Relaxed surfaces of Sc6Pd7Ga16 (Fm-3m)

Miller indices refer to the conventional cell with roughly a = 12.4 Å. A slab's termination, or an adsorbate's site, needn't be the most stable one. Unless it was free, the lattice is the bulk crystal's, which may come from another functional.

A (110) slab (48 Ga, 21 Pd and 18 Sc atoms), relaxed in r2SCAN with the first 29 atoms held:
87
Lattice="8.802 0 0 0 12.4479 0 0 0 26.4324" pbc="T T F"
Ga 4.401 1.931 11.851
Sc 1.768 6.224 11.948
Sc 7.034 6.224 11.948
Ga 4.401 10.517 11.851
Ga 0 1.544 12.364
Pd 2.201 3.112 12.381
Pd 6.602 3.112 12.381
Ga 4.401 4.68 12.398
Ga 4.401 7.768 12.398
Pd 2.201 9.336 12.381
Pd 6.602 9.336 12.381
Ga 0 10.904 12.364
Sc 2.633 0 12.814
Sc 6.169 0 12.814
Ga 0 4.293 12.911
Ga 0 8.155 12.911
Pd 0 0 14.581
Ga 1.671 1.931 14.581
Ga 7.131 1.931 14.581
Sc 4.401 2.5 14.581
Ga 2.218 4.68 14.581
Ga 6.584 4.68 14.581
Pd 0 6.224 14.581
Pd 4.401 6.224 14.581
Ga 2.218 7.768 14.581
Ga 6.584 7.768 14.581
Sc 4.401 9.948 14.581
Ga 1.671 10.517 14.581
Ga 7.131 10.517 14.581
Ga 0 4.298 7.384
Ga 0 8.15 7.384
Ga 0 1.613 7.763
Ga 0 10.835 7.763
Sc 2.317 0 7.859
Sc 6.485 0 7.859
Ga 4.401 4.585 7.932
Ga 4.401 7.863 7.932
Pd 2.114 3.036 8.093
Pd 6.688 3.036 8.093
Pd 2.114 9.412 8.093
Pd 6.688 9.412 8.093
Ga 4.401 1.902 8.207
Ga 4.401 10.546 8.207
Sc 1.912 6.224 8.25
Sc 6.89 6.224 8.25
Pd 4.401 0 10.123
Ga 2.8 4.292 10.141
Ga 6.002 4.292 10.141
Ga 2.8 8.156 10.141
Ga 6.002 8.156 10.141
Ga 2.188 1.534 10.239
Ga 6.614 1.534 10.239
Sc 0 3.736 10.2
Sc 0 8.712 10.2
Ga 2.188 10.914 10.239
Ga 6.614 10.914 10.239
Pd 0 0 10.262
Pd 4.401 6.224 10.355
Sc 2.613 0 16.43
Sc 6.189 0 16.43
Ga 0 4.5 16.482
Ga 0 7.948 16.482
Ga 0 1.65 16.685
Pd 2.204 3.213 16.705
Pd 6.598 3.213 16.705
Ga 4.401 4.659 16.721
Ga 4.401 7.789 16.721
Pd 2.204 9.235 16.705
Pd 6.598 9.235 16.705
Ga 0 10.798 16.685
Sc 2.003 6.224 17.317
Sc 6.799 6.224 17.317
Ga 4.401 2.091 17.526
Ga 4.401 10.357 17.526
Pd 0 0 18.607
Pd 4.401 0 18.86
Pd 4.401 6.224 18.856
Sc 0 3.343 18.971
Sc 0 9.105 18.971
Ga 2.156 1.467 19.102
Ga 6.646 1.467 19.102
Ga 2.156 10.981 19.102
Ga 6.646 10.981 19.102
Ga 2.971 4.006 19.153
Ga 5.831 4.006 19.153
Ga 2.971 8.442 19.153
Ga 5.831 8.442 19.153

A (110) slab (48 Ga, 21 Pd and 18 Sc atoms), relaxed in r2SCAN with the first 41 atoms held:
87
Lattice="8.802 0 0 0 12.4479 0 0 0 28.103" pbc="T T F"
Ga 4.401 1.931 11.851
Sc 1.768 6.224 11.948
Sc 7.034 6.224 11.948
Ga 4.401 10.517 11.851
Ga 0 1.544 12.364
Pd 2.201 3.112 12.381
Pd 6.602 3.112 12.381
Ga 4.401 4.68 12.398
Ga 4.401 7.768 12.398
Pd 2.201 9.336 12.381
Pd 6.602 9.336 12.381
Ga 0 10.904 12.364
Sc 2.633 0 12.814
Sc 6.169 0 12.814
Ga 0 4.293 12.911
Ga 0 8.155 12.911
Pd 0 0 14.581
Ga 1.671 1.931 14.581
Ga 7.131 1.931 14.581
Sc 4.401 2.5 14.581
Ga 2.218 4.68 14.581
Ga 6.584 4.68 14.581
Pd 0 6.224 14.581
Pd 4.401 6.224 14.581
Ga 2.218 7.768 14.581
Ga 6.584 7.768 14.581
Sc 4.401 9.948 14.581
Ga 1.671 10.517 14.581
Ga 7.131 10.517 14.581
Sc 2.633 0 16.349
Sc 6.169 0 16.349
Ga 0 4.293 16.252
Ga 0 8.155 16.252
Ga 0 1.544 16.799
Pd 2.201 3.112 16.782
Pd 6.602 3.112 16.782
Ga 4.401 4.68 16.765
Ga 4.401 7.768 16.765
Pd 2.201 9.336 16.782
Pd 6.602 9.336 16.782
Ga 0 10.904 16.799
Ga 0 4.392 7.439
Ga 0 1.721 7.707
Sc 2.231 0.038 7.839
Sc 6.571 0.038 7.839
Ga 4.401 4.588 7.927
Ga 0 10.721 7.918
Ga 4.401 7.893 7.961
Ga 4.401 10.651 8.002
Ga 4.401 1.868 8.126
Pd 2.136 3.084 8.092
Pd 6.666 3.084 8.092
Pd 2.174 9.454 8.155
Pd 6.628 9.454 8.155
Sc 1.979 6.236 8.275
Sc 6.823 6.236 8.275
Pd 4.401 12.417 10.093
Pd 0 0.072 10.236
Ga 2.235 1.544 10.22
Ga 6.567 1.544 10.22
Sc 0 3.654 10.214
Ga 2.799 4.298 10.162
Ga 6.003 4.298 10.162
Ga 2.728 8.119 10.157
Ga 6.074 8.119 10.157
Sc 0 8.744 10.184
Ga 2.164 10.941 10.249
Ga 6.638 10.941 10.249
Pd 4.401 6.239 10.337
Sc 1.86 6.211 17.306
Sc 6.942 6.211 17.306
Ga 4.401 2 17.4
Ga 4.401 10.43 17.509
Pd 4.401 6.305 18.823
Pd 0 12.433 18.791
Sc 0 3.46 18.916
Sc 0 9.057 18.946
Pd 4.401 0.002 18.971
Ga 2.115 1.441 19.155
Ga 6.687 1.441 19.155
Ga 2.902 4.144 19.169
Ga 5.9 4.144 19.169
Ga 2.873 8.388 19.168
Ga 5.929 8.388 19.168
Ga 2.176 10.966 19.152
Ga 6.626 10.966 19.152
Ga 4.401 2.19 20.289

A (100) slab (32 Ga, 14 Pd and 12 Sc atoms), relaxed in r2SCAN with the first 21 atoms held:
58
Lattice="8.802 0 0 0 8.802 0 0 0 26.961" pbc="T T F"
Pd 0 0 11.743
Pd 4.401 0 11.743
Sc 2.633 2.633 11.743
Sc 6.169 2.633 11.743
Pd 0 4.401 11.743
Sc 2.633 6.169 11.743
Sc 6.169 6.169 11.743
Ga 2.183 0 13.287
Ga 6.619 0 13.287
Ga 0 2.183 13.287
Ga 0 6.619 13.287
Ga 4.401 1.671 13.674
Ga 1.671 4.401 13.674
Ga 7.131 4.401 13.674
Ga 4.401 7.131 13.674
Sc 4.401 4.401 14.243
Pd 2.201 2.201 14.855
Pd 6.602 2.201 14.855
Pd 2.201 6.602 14.855
Pd 6.602 6.602 14.855
Sc 0 0 15.467
Ga 3.11 0 7.66
Ga 5.692 0 7.66
Ga 0 3.11 7.66
Ga 0 5.692 7.66
Sc 0 0 8.381
Pd 2.022 2.022 8.827
Pd 6.78 2.022 8.827
Pd 2.022 6.78 8.827
Pd 6.78 6.78 8.827
Sc 4.401 4.401 9.39
Ga 4.401 1.623 9.678
Ga 1.623 4.401 9.678
Ga 7.179 4.401 9.678
Ga 4.401 7.179 9.678
Ga 2.226 0 10.378
Ga 6.576 0 10.378
Ga 0 2.226 10.378
Ga 0 6.576 10.378
Ga 2.628 0 16.193
Ga 6.174 0 16.193
Ga 0 2.628 16.193
Ga 0 6.174 16.193
Ga 4.401 2.043 16.345
Ga 2.043 4.401 16.345
Ga 6.759 4.401 16.345
Ga 4.401 6.759 16.345
Pd 4.401 4.401 17.212
Sc 1.942 1.942 17.979
Sc 6.86 1.942 17.979
Sc 1.942 6.86 17.979
Sc 6.86 6.86 17.979
Pd 4.401 0 18.091
Pd 0 4.401 18.091
Ga 4.401 2.476 19.226
Ga 2.476 4.401 19.226
Ga 6.326 4.401 19.226
Ga 4.401 6.326 19.226

A (111) slab (32 Ga, 14 Pd and 12 Sc atoms), relaxed in r2SCAN with the first 22 atoms held:
58
Lattice="8.802 0 0 -4.401 7.6228 0 0 0 28.0148" pbc="T T F"
Pd 0 2.541 11.935
Pd -2.201 6.352 11.935
Pd 2.201 6.352 11.935
Ga 0 5.082 12.854
Ga 1.671 0.964 13.049
Ga 7.131 0.964 13.049
Ga 4.401 5.694 13.049
Sc 4.401 0.5 13.378
Sc 2.633 3.561 13.378
Sc 6.169 3.561 13.378
Ga 0 2.561 14.637
Ga -2.183 6.342 14.637
Ga 2.183 6.342 14.637
Ga 4.401 2.541 15.279
Pd 2.201 1.27 15.528
Pd 6.602 1.27 15.528
Pd 0 5.082 15.528
Pd 4.401 5.082 15.528
Ga 0 0 15.777
Ga -2.183 3.821 16.419
Ga 2.183 3.821 16.419
Ga 0 7.603 16.419
Ga 2.1 1.212 7.55
Ga 6.702 1.212 7.55
Ga 4.401 5.198 7.55
Ga 0 5.082 7.875
Ga 4.401 2.541 8.196
Pd 4.401 0.016 8.36
Pd 2.214 3.804 8.36
Pd 6.588 3.804 8.36
Pd 0 0 8.503
Ga 0 2.547 9.118
Ga -2.195 6.349 9.118
Ga 2.195 6.349 9.118
Sc 2.595 1.498 10.464
Sc 6.207 1.498 10.464
Sc 4.401 4.627 10.464
Ga -1.639 4.135 10.789
Ga 1.639 4.135 10.789
Ga 0 6.975 10.789
Ga 0 0 11.059
Sc 0 2.08 17.705
Sc -2.6 6.583 17.705
Sc 2.6 6.583 17.705
Ga 2.742 1.583 17.982
Ga 6.06 1.583 17.982
Ga 4.401 4.457 17.982
Ga 0 5.082 18.208
Pd -2.182 3.822 19.119
Pd 2.182 3.822 19.119
Pd 0 7.601 19.119
Ga 4.401 2.541 20.008
Sc 1.879 1.085 20.452
Sc 6.923 1.085 20.452
Ga 0 3.403 20.485
Sc 4.401 5.453 20.452
Ga -1.454 5.921 20.485
Ga 1.454 5.921 20.485

A (331) slab (64 Ga, 28 Pd and 24 Sc atoms), relaxed in r2SCAN with the first 45 atoms held:
116
Lattice="8.802 0 0 4.401 19.1835 0 0 0 26.2231" pbc="T T F"
Ga 8.802 16.139 10.992
Ga 2.73 6.198 11.092
Ga 6.072 6.198 11.092
Sc 8.802 5.644 11.222
Ga 4.401 12.639 11.29
Ga 2.183 3.522 11.722
Ga 6.619 3.522 11.722
Ga 8.802 13.133 11.7
Sc 6.169 14.739 11.784
Sc 11.435 14.739 11.784
Pd 4.401 2.019 12.077
Pd 8.802 2.019 12.077
Pd 6.602 11.611 12.077
Pd 11.003 11.611 12.077
Ga 2.183 0.517 12.431
Ga 6.619 0.517 12.431
Sc 7.034 8.483 12.369
Sc 10.57 8.483 12.369
Ga 4.401 10.089 12.453
Ga 8.802 10.583 12.863
Sc 4.401 17.578 12.931
Ga 7.131 17.024 13.062
Ga 10.473 17.024 13.062
Ga 4.401 7.083 13.161
Ga 4.401 4.282 13.26
Pd 2.201 5.553 13.505
Pd 6.602 5.553 13.505
Pd 8.802 15.145 13.505
Ga 8.802 6.824 13.749
Ga 8.802 4.023 13.848
Ga 7.131 13.266 13.947
Ga 10.473 13.266 13.947
Ga 4.401 0.523 14.146
Sc 4.401 12.712 14.078
Ga 8.802 1.018 14.556
Sc 2.633 2.623 14.64
Sc 6.169 2.623 14.64
Ga 6.584 10.59 14.578
Ga 11.02 10.59 14.578
Pd 4.401 9.087 14.932
Pd 8.802 9.087 14.932
Pd 6.602 18.679 14.932
Pd 11.003 18.679 14.932
Sc 6.169 15.55 15.225
Sc 11.435 15.55 15.225
Ga 8.8 9.348 7.5
Ga 8.803 12.137 7.641
Pd 6.676 10.631 7.936
Pd 10.925 10.63 7.936
Ga 4.399 11.877 8.041
Pd 8.802 0.749 8.145
Ga 4.399 9.157 8.052
Ga 6.081 18.083 8.098
Ga 11.522 18.083 8.099
Ga 8.802 5.704 8.348
Sc 8.802 17.277 8.419
Ga 8.803 3.21 8.679
Ga 6.574 15.57 8.73
Ga 11.031 15.57 8.732
Sc 1.91 7.679 8.809
Sc 6.89 7.678 8.807
Ga 4.401 6.015 8.897
Pd 4.402 14.155 9.23
Pd 2.132 4.531 9.302
Pd 6.672 4.532 9.303
Pd 8.802 14.22 9.308
Ga 6.638 12.767 9.443
Ga 10.966 12.768 9.443
Sc 2.249 1.535 9.61
Sc 6.554 1.535 9.61
Ga 4.402 3.416 9.711
Sc 8.802 10.545 10.116
Ga 2.874 10.015 10.204
Ga 5.926 10.015 10.204
Ga 4.401 16.453 10.271
Ga 4.402 19.115 10.484
Ga 8.802 19.133 10.51
Pd 6.647 17.729 10.69
Pd 10.958 17.73 10.691
Pd 4.401 8.085 10.831
Ga 8.802 17.165 15.194
Ga 2.193 7.665 15.292
Ga 6.61 7.667 15.294
Sc 4.401 5.509 15.748
Ga 4.401 17.717 15.758
Ga 1.505 4.927 15.863
Ga 7.297 4.927 15.863
Ga 8.802 14.055 15.94
Pd 6.621 12.522 16.293
Pd 10.985 12.522 16.293
Pd 8.802 2.809 16.407
Ga 8.803 11.124 16.485
Ga 4.401 11.134 16.724
Ga 4.402 13.815 16.824
Sc 4.401 0.268 16.993
Ga 1.706 1.004 17.028
Ga 7.097 1.003 17.029
Ga 8.802 7.804 17.417
Sc 6.64 9.673 17.447
Sc 10.966 9.672 17.445
Pd 8.802 16.144 17.455
Ga 6.622 17.612 17.515
Ga 10.983 17.612 17.515
Pd 2.266 6.568 17.626
Pd 6.536 6.567 17.626
Pd 4.401 16.162 17.667
Ga 4.401 7.955 17.812
Sc 2.436 3.573 17.996
Sc 6.367 3.573 17.996
Ga 8.802 5.188 18.131
Ga 6.672 14.821 18.197
Ga 10.932 14.821 18.198
Sc 8.802 12.964 18.525
Ga 4.401 5.437 18.593
Ga 2.989 12.392 18.85
Ga 5.814 12.39 18.85

A (210) slab (64 Ga, 28 Pd and 24 Sc atoms), relaxed in r2SCAN with the first 39 atoms held:
116
Lattice="12.4479 0 0 -6.224 13.9172 0 0 0 26.012" pbc="T T F"
Sc 6.224 0.548 11.187
Ga 4.293 5.374 11.441
Ga 8.155 5.374 11.441
Ga -1.544 4.855 11.614
Ga 1.544 4.855 11.614
Ga -1.544 11.824 11.593
Ga 1.544 11.824 11.593
Sc 6.224 10.016 11.757
Ga -4.293 11.997 12.112
Ga 4.293 11.997 12.112
Pd 0 2.783 12.305
Sc 3.724 2.783 12.305
Sc 8.724 2.783 12.305
Pd -3.112 9.742 12.305
Pd 3.112 9.742 12.305
Ga -1.931 7.487 12.498
Ga 1.931 7.487 12.498
Sc 0 9.468 12.852
Ga 1.544 0.712 12.995
Ga 10.904 0.712 12.995
Ga 4.68 7.66 13.017
Ga 7.768 7.66 13.017
Ga 4.293 0.193 13.168
Ga 8.155 0.193 13.168
Sc 6.224 5.019 13.423
Pd 3.112 5.567 13.696
Pd 9.336 5.567 13.696
Pd 0 12.525 13.696
Pd 6.224 12.525 13.696
Sc 0 6.114 13.97
Ga -1.931 10.941 14.225
Ga 1.931 10.941 14.225
Ga -1.544 3.474 14.376
Ga 1.544 3.474 14.376
Ga 4.68 10.422 14.398
Ga 7.768 10.422 14.398
Sc 6.224 1.666 14.541
Ga 4.293 3.647 14.895
Ga 8.155 3.647 14.895
Ga -1.463 10.448 7.63
Ga 1.463 10.448 7.63
Ga 2.134 2.538 7.818
Ga 10.314 2.538 7.818
Sc 0 8.152 8.022
Pd -3.023 8.449 8.259
Pd 3.023 8.449 8.259
Pd 0 1.349 8.449
Sc 6.224 8.503 8.362
Ga -4.046 13.841 8.507
Ga 4.046 13.841 8.507
Pd 6.224 0.908 8.593
Ga -1.518 12.879 8.719
Ga 1.518 12.879 8.719
Ga 4.603 6.237 8.809
Ga 7.844 6.237 8.809
Ga -1.849 6.282 8.866
Ga 1.849 6.282 8.866
Sc 0 4.102 9.185
Ga 4.131 1.873 9.438
Ga 8.317 1.873 9.438
Sc -3.592 11.137 9.502
Sc 3.592 11.137 9.502
Pd 3.036 4.2 9.564
Pd 9.412 4.2 9.564
Sc 6.224 3.906 9.933
Pd 0 10.817 9.883
Ga 4.347 8.558 10.346
Ga 8.1 8.558 10.346
Ga -1.576 8.894 10.307
Ga 1.576 8.894 10.307
Ga 1.595 2.01 10.445
Ga 10.853 2.01 10.445
Sc 6.224 13.396 10.555
Pd 0 6.794 10.861
Pd -3.094 13.902 10.974
Pd 3.094 13.902 10.974
Pd 6.224 6.992 11.079
Pd 3.035 1.437 15.023
Pd 9.413 1.437 15.023
Pd 6.224 8.475 15.012
Sc -2.557 8.341 15.111
Sc 2.557 8.341 15.111
Ga -4.45 13.185 15.444
Ga 4.45 13.185 15.444
Ga 4.729 6.383 15.552
Ga 7.719 6.383 15.552
Ga -1.632 13.202 15.643
Ga 1.632 13.202 15.643
Sc 0 1.366 15.715
Ga -2.015 5.63 16.14
Ga 2.015 5.63 16.14
Sc 0 10.681 16.219
Pd 0 4.135 16.298
Pd 6.224 4.376 16.482
Pd -3.241 11.202 16.455
Pd 3.241 11.202 16.455
Sc 6.224 11.566 16.651
Ga 2.148 2.949 17.143
Ga 10.3 2.949 17.143
Sc 0 7.384 17.149
Ga 4.793 2.332 17.317
Ga 7.655 2.332 17.317
Pd 6.224 0.159 17.376
Ga 4.749 9.351 17.404
Ga 7.699 9.351 17.404
Pd 3.337 7.317 17.543
Pd 9.111 7.317 17.543
Sc 2.954 0.27 17.71
Sc 9.493 0.27 17.71
Ga -1.913 9.405 17.749
Ga 1.913 9.405 17.749
Ga 4.028 4.864 17.869
Ga 8.42 4.864 17.869
Sc 6.224 6.883 17.881
Ga -1.5 12.104 18.309
Ga 1.5 12.104 18.309
